Relaxed structures from a DFT study of the etch step (*Si)SiCl3 + *Ge-Cl → *Si-*Ge + SiCl4(g) (SiCl4 leaving, with a neighbour's Cl; once the site has reacted with 2 Cl2) on Si0.5Ge0.5(100)-(2×1), with one Cl on each dimer atom

They can include metastable forms and reference structures, such as a clean host or a free molecule. Learned potentials proposed many of the starting structures, and made any amorphous part.

A slab (Cl8Ge28H16Si27), relaxed in r2SCAN+rVV10 with the first 32 atoms held:
79
Lattice="11.0667 0 0 0 11.0667 0 0 0 30" pbc="T T F"
H 3.6 0.84 6.01
H 9.13 0.84 6.01
H 4.7 1.92 6.01
H 10.25 1.96 6.03
H 0.81 3.58 6.04
H 6.37 3.6 6.01
H 1.93 4.69 6.02
H 7.49 4.72 6.04
H 9.12 6.34 6.04
H 3.59 6.37 6
H 4.72 7.49 6.03
H 10.25 7.49 6.04
H 0.82 9.11 6.04
H 6.35 9.12 6.04
H 1.93 10.23 6.01
H 7.46 10.23 6.01
Ge 2.77 0 6.95
Ge 8.3 0 6.95
Si 0 2.77 6.95
Ge 5.53 2.77 6.95
Ge 2.77 5.53 6.95
Si 8.3 5.53 6.95
Si 0 8.3 6.95
Si 5.53 8.3 6.95
Si 1.38 1.38 8.34
Ge 6.92 1.38 8.34
Si 4.15 4.15 8.34
Ge 9.68 4.15 8.34
Si 1.38 6.92 8.34
Si 6.92 6.92 8.34
Ge 4.15 9.68 8.34
Ge 9.68 9.68 8.34
Si 2.735 2.798 9.663
Si 0.039 5.514 9.722
Ge 5.524 5.546 9.711
Ge 2.723 8.309 9.731
Si 8.263 8.289 9.682
Si 5.548 11.053 9.733
Ge 0.002 0.037 9.758
Ge 8.355 2.717 9.767
Ge 4.118 1.41 11.025
Si 6.949 4.142 10.994
Ge 9.632 6.894 11.03
Si 1.388 4.106 11.115
Si 1.382 9.717 11.096
Si 9.732 1.382 11.224
Ge 4.122 6.952 11.175
Ge 6.926 9.642 11.154
Si 2.761 0.022 12.409
Ge 5.564 2.855 12.383
Si 8.198 5.501 12.382
Ge 11.02 8.331 12.406
Si 0.075 2.737 12.564
Ge 2.754 5.483 12.574
Si 5.529 8.286 12.603
Ge 8.37 11.015 12.618
Ge 9.682 4.227 13.788
Si 6.683 6.605 13.829
Si 4.132 9.784 13.822
Si 1.493 1.344 13.917
Ge 6.826 1.379 13.852
Ge 4.524 4.441 13.935
Ge 1.273 6.92 13.892
Si 9.731 9.574 13.997
Ge 2.325 8.79 15.023
Si 5.026 0.489 15.115
Ge 3.432 2.398 15.105
Si 10.5 6.012 15.134
Ge 8.614 7.625 15.089
Ge 8.191 2.891 15.159
Si 0.577 10.518 15.17
Cl 9.378 1.731 16.531
Cl 7.012 4.188 16.453
Cl 2.989 8.174 16.993
Cl 5.554 11.063 17.029
Cl 10.942 5.451 17.05
Cl 8.171 8.17 17.136
Cl 2.824 2.741 17.154
Cl 0.465 10.671 17.214

A slab (Cl8Ge28H16Si27), relaxed in r2SCAN+rVV10 with the first 32 atoms held:
79
Lattice="11.0667 0 0 0 11.0667 0 0 0 30" pbc="T T F"
H 3.6 0.84 6.01
H 9.13 0.84 6.01
H 4.7 1.92 6.01
H 10.25 1.96 6.03
H 0.81 3.58 6.04
H 6.37 3.6 6.01
H 1.93 4.69 6.02
H 7.49 4.72 6.04
H 9.12 6.34 6.04
H 3.59 6.37 6
H 4.72 7.49 6.03
H 10.25 7.49 6.04
H 0.82 9.11 6.04
H 6.35 9.12 6.04
H 1.93 10.23 6.01
H 7.46 10.23 6.01
Ge 2.77 0 6.95
Ge 8.3 0 6.95
Si 0 2.77 6.95
Ge 5.53 2.77 6.95
Ge 2.77 5.53 6.95
Si 8.3 5.53 6.95
Si 0 8.3 6.95
Si 5.53 8.3 6.95
Si 1.38 1.38 8.34
Ge 6.92 1.38 8.34
Si 4.15 4.15 8.34
Ge 9.68 4.15 8.34
Si 1.38 6.92 8.34
Si 6.92 6.92 8.34
Ge 4.15 9.68 8.34
Ge 9.68 9.68 8.34
Si 2.728 2.8 9.662
Si 0.025 5.519 9.703
Ge 5.529 5.538 9.709
Ge 2.742 8.292 9.743
Si 8.268 8.292 9.677
Si 5.548 11.06 9.71
Ge 0.002 0.041 9.767
Ge 8.347 2.723 9.789
Ge 4.107 1.391 11.009
Si 6.948 4.172 11.029
Ge 9.647 6.9 11.022
Si 1.337 4.088 11.093
Si 1.387 9.701 11.087
Ge 6.948 9.694 11.117
Ge 4.172 6.939 11.202
Si 9.724 1.382 11.253
Si 2.759 0.004 12.399
Ge 5.602 2.779 12.366
Si 8.237 5.523 12.395
Ge 11.018 8.341 12.402
Ge 2.645 5.525 12.512
Si 0.04 2.754 12.605
Si 5.588 8.351 12.56
Ge 8.395 10.992 12.654
Ge 4.097 4.044 13.776
Si 7.111 7.032 13.795
Si 4.138 9.758 13.797
Si 1.417 1.25 13.909
Ge 6.836 1.355 13.899
Ge 9.673 4.291 13.856
Ge 1.215 6.908 13.906
Si 9.702 9.48 14.036
Cl 5.439 5.799 14.847
Ge 2.34 8.749 14.988
Si 5.034 0.408 15.136
Si 0.55 10.43 15.141
Ge 3.293 2.152 15.187
Ge 8.224 2.862 15.2
Si 10.409 6.139 15.201
Ge 8.61 7.853 15.565
Cl 9.583 1.595 16.308
Cl 7.152 3.825 16.812
Cl 11.052 5.408 17.023
Cl 3.034 8.137 16.952
Cl 5.595 10.949 17.032
Cl 2.787 2.709 17.201
Cl 0.51 10.562 17.201

A slab (Cl8Ge28H16Si27), relaxed in r2SCAN+rVV10 with the first 32 atoms held:
79
Lattice="11.0667 0 0 0 11.0667 0 0 0 30" pbc="T T F"
H 3.6 0.84 6.01
H 9.13 0.84 6.01
H 4.7 1.92 6.01
H 10.25 1.96 6.03
H 0.81 3.58 6.04
H 6.37 3.6 6.01
H 1.93 4.69 6.02
H 7.49 4.72 6.04
H 9.12 6.34 6.04
H 3.59 6.37 6
H 4.72 7.49 6.03
H 10.25 7.49 6.04
H 0.82 9.11 6.04
H 6.35 9.12 6.04
H 1.93 10.23 6.01
H 7.46 10.23 6.01
Ge 2.77 0 6.95
Ge 8.3 0 6.95
Si 0 2.77 6.95
Ge 5.53 2.77 6.95
Ge 2.77 5.53 6.95
Si 8.3 5.53 6.95
Si 0 8.3 6.95
Si 5.53 8.3 6.95
Si 1.38 1.38 8.34
Ge 6.92 1.38 8.34
Si 4.15 4.15 8.34
Ge 9.68 4.15 8.34
Si 1.38 6.92 8.34
Si 6.92 6.92 8.34
Ge 4.15 9.68 8.34
Ge 9.68 9.68 8.34
Si 2.735 2.796 9.665
Si 0.038 5.515 9.684
Ge 5.537 5.533 9.716
Ge 2.751 8.279 9.74
Si 8.261 8.297 9.687
Si 5.539 11.065 9.721
Ge 11.065 0.039 9.761
Ge 8.331 2.736 9.785
Ge 4.129 1.417 11.033
Ge 9.667 6.896 10.994
Si 1.345 4.106 11.077
Si 6.947 4.174 11.058
Si 1.402 9.703 11.067
Ge 6.903 9.667 11.146
Si 9.708 1.389 11.227
Ge 4.163 6.916 11.21
Ge 5.58 2.827 12.431
Si 8.288 5.525 12.382
Ge 11.044 8.332 12.377
Si 2.779 11.052 12.385
Ge 2.661 5.493 12.53
Si 0.052 2.746 12.555
Si 5.552 8.3 12.618
Ge 8.332 11.045 12.63
Si 1.401 1.243 13.836
Ge 9.681 4.22 13.842
Si 7.031 6.884 13.781
Si 4.124 9.755 13.84
Ge 4.029 4.027 13.89
Ge 1.285 6.953 13.906
Si 9.76 9.614 13.932
Ge 6.837 1.418 13.965
Si 5.01 0.43 15.144
Ge 3.209 2.104 15.145
Si 10.553 6.024 15.144
Ge 8.807 7.75 15.105
Ge 2.287 8.833 15.07
Si 0.504 10.536 15.104
Ge 7.95 3.191 15.239
Cl 4.884 5.367 15.428
Cl 8.862 2.326 17.003
Cl 11.017 5.512 17.068
Cl 2.818 8.33 17.104
Cl 8.204 8.255 17.121
Cl 0.16 10.944 17.079
Cl 5.501 11 17.066
Cl 2.687 2.687 17.152

A slab (Cl8Ge28H16Si27), relaxed in r2SCAN+rVV10 with the first 32 atoms held:
79
Lattice="11.0667 0 0 0 11.0667 0 0 0 30" pbc="T T F"
H 3.6 0.84 6.01
H 9.13 0.84 6.01
H 4.7 1.92 6.01
H 10.25 1.96 6.03
H 0.81 3.58 6.04
H 6.37 3.6 6.01
H 1.93 4.69 6.02
H 7.49 4.72 6.04
H 9.12 6.34 6.04
H 3.59 6.37 6
H 4.72 7.49 6.03
H 10.25 7.49 6.04
H 0.82 9.11 6.04
H 6.35 9.12 6.04
H 1.93 10.23 6.01
H 7.46 10.23 6.01
Ge 2.77 0 6.95
Ge 8.3 0 6.95
Si 0 2.77 6.95
Ge 5.53 2.77 6.95
Ge 2.77 5.53 6.95
Si 8.3 5.53 6.95
Si 0 8.3 6.95
Si 5.53 8.3 6.95
Si 1.38 1.38 8.34
Ge 6.92 1.38 8.34
Si 4.15 4.15 8.34
Ge 9.68 4.15 8.34
Si 1.38 6.92 8.34
Si 6.92 6.92 8.34
Ge 4.15 9.68 8.34
Ge 9.68 9.68 8.34
Si 2.727 2.797 9.659
Si 0.041 5.516 9.657
Ge 5.546 5.534 9.716
Ge 2.758 8.274 9.747
Si 8.242 8.334 9.69
Ge 0.004 0.035 9.764
Ge 8.328 2.728 9.781
Si 5.544 11.04 9.753
Ge 9.714 6.96 10.917
Ge 4.124 1.425 11.025
Si 1.315 4.1 11.058
Si 6.973 4.188 11.053
Si 1.422 9.713 11.071
Si 9.691 1.37 11.224
Ge 4.169 6.902 11.221
Ge 6.882 9.628 11.256
Si 8.427 5.546 12.267
Ge 5.528 2.887 12.413
Ge 11.039 8.364 12.37
Si 2.826 11.027 12.391
Si 0.049 2.713 12.537
Ge 2.609 5.508 12.492
Ge 8.287 0.054 12.701
Si 5.581 8.134 12.757
Si 1.389 1.196 13.803
Ge 9.772 4.268 13.792
Ge 3.92 4.051 13.894
Si 7.067 6.484 13.89
Ge 1.323 7.022 13.896
Si 9.684 9.573 13.928
Si 4.189 9.755 13.888
Ge 6.836 1.643 14.025
Ge 7.593 3.931 14.884
Ge 3.166 2.085 15.145
Si 10.645 6.029 15.133
Ge 8.797 7.637 15.108
Ge 2.285 8.909 15.109
Si 0.424 10.537 15.086
Si 5.045 0.505 15.157
Cl 4.489 5.5 15.475
Cl 11.013 0.073 16.986
Cl 0.089 5.44 17.022
Cl 7.637 3.938 17.05
Cl 8.215 8.183 17.119
Cl 5.514 11.057 17.081
Cl 2.654 2.647 17.158
Cl 2.725 8.406 17.163
